Relaxed point defects in Ba2MgWO6 (Fm-3m)

Each is one defect in a periodic cell, named by the atoms that it adds and removes. Nearby atoms may have rearranged, and its site needn't be the most stable one. Unless it was free, the lattice is the bulk crystal's, which may come from another functional.

One O vacancy (Ba12Mg6O35W6, charge +2), loosely relaxed in r2SCAN:
59
Lattice="8.1127 4.0564 -4.0564 4.0564 -8.1127 -4.0564 -4.0564 -4.0564 -8.1127" pbc="T T T"
Ba 6.065 -6.076 -14.189
O 1.942 -8.111 -12.169
Mg 4.056 -8.107 -12.186
O 6.177 -8.149 -12.213
O 8.097 -6.191 -12.189
O 4.052 -5.974 -12.164
O 5.986 -4.057 -12.168
Mg 8.089 -4.07 -12.162
W 4.065 -4.043 -12.164
O 4.117 -2.074 -12.172
O -0.003 -8.12 -10.241
Ba 2.074 -6.136 -10.203
Ba 6.096 -6.098 -10.162
O 4.055 -4.05 -10.231
Ba 2.073 -1.979 -10.195
Ba 2.029 -10.091 -10.081
O 8.104 -4.047 -10.05
Ba 6.069 -2.07 -10.102
O 4.117 -0.001 -10.098
O 4.064 -8.114 -10.04
O -0.131 -4.056 -9.963
O 2.126 -8.088 -8.088
W 4.075 -8.106 -8.101
O 4.06 -6.179 -8.111
O 8.105 -5.989 -8.107
O -0.134 -5.906 -8.112
W 0.259 -4.058 -8.114
O 2.045 -4.061 -8.11
Mg 4.14 -4.055 -8.117
O 6.173 -4.056 -8.117
W 8.092 -4.056 -8.116
O 10.022 -4.055 -8.117
Mg 11.973 -4.058 -8.113
O -0.135 -2.21 -8.117
O 8.104 -2.122 -8.126
O 4.055 -1.942 -8.121
W 4.065 -0.009 -8.129
O 5.986 -0.004 -8.115
Mg 8.089 -0.011 -8.103
O -0.132 -4.06 -6.265
O 8.106 -4.066 -6.183
O 4.051 -0.009 -6.198
O 4.12 -8.114 -6.141
Ba 6.08 -6.04 -6.132
Ba 6.099 -2.01 -6.074
Ba 6.066 2.015 -6.095
Ba 2.068 -6.14 -6.031
O 4.061 -4.06 -5.993
Ba 2.071 -1.97 -6.035
O 8.098 0.017 -5.982
O 4.12 -6.032 -4.058
O 2.126 -4.084 -4.085
W 4.075 -4.071 -4.066
O 4.064 -2.132 -4.059
O -0.003 -1.932 -4.051
O 1.942 -0.003 -4.059
Mg 4.056 0.014 -4.063
O 6.176 0.04 -4.024
Ba 2.03 -2.092 -2.082

One O vacancy (Ba12Mg6O35W6), loosely relaxed in r2SCAN:
59
Lattice="8.1127 4.0564 -4.0564 4.0564 -8.1127 -4.0564 -4.0564 -4.0564 -8.1127" pbc="T T T"
Ba 6.074 -6.081 -14.193
O 1.935 -8.1 -12.172
Mg 4.07 -8.128 -12.174
O 6.189 -8.099 -12.182
O 8.126 -6.173 -12.187
O 4.047 -5.991 -12.167
O 5.99 -4.068 -12.177
Mg 8.104 -4.084 -12.175
W 4.062 -4.049 -12.167
O 4.06 -2.108 -12.175
Ba 2.078 -10.154 -10.186
O -0.003 -8.123 -10.245
Ba 2.047 -6.097 -10.166
O 4.067 -4.057 -10.236
Ba 6.095 -6.09 -10.147
Ba 2.024 -2.026 -10.127
Ba 6.072 -2.044 -10.117
O 4.064 0.002 -10.067
O 4.055 -8.088 -10.044
O -0.031 -4.12 -10.028
O 8.106 -4.058 -10.049
O 2.115 -8.087 -8.108
W 4.06 -8.097 -8.109
O 4.05 -6.166 -8.108
O -0.128 -5.995 -8.112
O 8.112 -5.995 -8.099
W 0.067 -4.125 -8.108
O 6.177 -4.063 -8.112
W 8.096 -4.06 -8.113
O 10.036 -4.053 -8.119
Mg 12.077 -4.062 -8.11
Mg 4.081 -4.045 -8.106
O 1.999 -3.911 -8.129
O 0.032 -2.109 -8.111
O 8.107 -2.125 -8.113
O 4.098 -1.921 -8.111
W 4.071 0.004 -8.123
O 6.007 0.019 -8.116
Mg 8.104 -0.007 -8.111
O 4.061 -8.117 -6.165
O -0.046 -4.125 -6.204
O 8.113 -4.056 -6.182
O 4.055 0.002 -6.184
Ba 2.056 -6.103 -6.066
Ba 2.02 -2.009 -6.104
Ba 6.095 -2.023 -6.079
Ba 6.068 2.026 -6.096
Ba 6.122 -6.111 -6.026
O 4.062 -4.062 -5.994
O 8.106 0.012 -5.991
O 4.055 -6.006 -4.064
O 2.113 -4.061 -4.074
W 4.06 -4.058 -4.066
O 4.047 -2.126 -4.073
O -0.006 -1.923 -4.062
O 1.935 0.012 -4.055
Mg 4.056 -0.004 -4.063
O 6.172 0.002 -4.048
Ba 2.028 -2.041 -2.059

One O vacancy (Ba12Mg6O35W6, charge +1, atomic moments summing to 0.5 μB), relaxed in r2SCAN:
59
Lattice="8.1127 4.0564 -4.0564 4.0564 -8.1127 -4.0564 -4.0564 -4.0564 -8.1127" pbc="T T T"
Ba 6.074 -6.077 -14.193
O 1.938 -8.115 -12.168
Mg 4.057 -8.107 -12.179
O 6.177 -8.135 -12.192
O 8.104 -6.186 -12.181
O 4.052 -5.982 -12.168
O 5.99 -4.054 -12.171
Mg 8.104 -4.069 -12.169
W 4.062 -4.048 -12.167
O 4.084 -2.095 -12.17
O -0.002 -8.117 -10.24
Ba 2.057 -6.116 -10.175
Ba 6.089 -6.091 -10.153
O 4.06 -4.052 -10.235
Ba 2.051 -2.002 -10.17
Ba 2.031 -10.12 -10.116
O 8.106 -4.053 -10.05
Ba 6.083 -2.044 -10.128
O 4.085 -0.002 -10.077
O 4.061 -8.115 -10.045
O -0.064 -4.057 -10.01
O 2.123 -8.097 -8.102
W 4.064 -8.111 -8.109
O 4.062 -6.181 -8.112
O -0.063 -5.954 -8.115
O 8.106 -5.991 -8.111
W 0.145 -4.058 -8.114
O 2.007 -4.058 -8.114
Mg 4.11 -4.056 -8.116
O 6.174 -4.056 -8.116
W 8.092 -4.057 -8.116
O 10.028 -4.056 -8.116
Mg 12.028 -4.058 -8.114
O -0.064 -2.162 -8.116
O 8.107 -2.122 -8.119
O 4.06 -1.937 -8.12
W 4.062 -0.005 -8.124
O 5.99 -0.001 -8.118
Mg 8.104 -0.004 -8.104
O 4.085 -8.112 -6.158
O -0.063 -4.058 -6.219
O 8.106 -4.061 -6.181
O 4.052 -0.004 -6.191
Ba 2.049 -6.115 -6.057
Ba 6.086 -6.068 -6.104
Ba 2.057 -1.998 -6.056
Ba 6.089 -2.019 -6.081
Ba 6.074 2.021 -6.095
O 4.062 -4.061 -5.991
O 8.104 0.009 -5.986
O 4.084 -6.014 -4.06
O 2.123 -4.07 -4.075
W 4.064 -4.064 -4.061
O 4.061 -2.127 -4.058
O -0.002 -1.932 -4.055
O 1.938 -0.004 -4.057
Mg 4.057 0.007 -4.065
O 6.177 0.02 -4.037
Ba 2.031 -2.056 -2.052
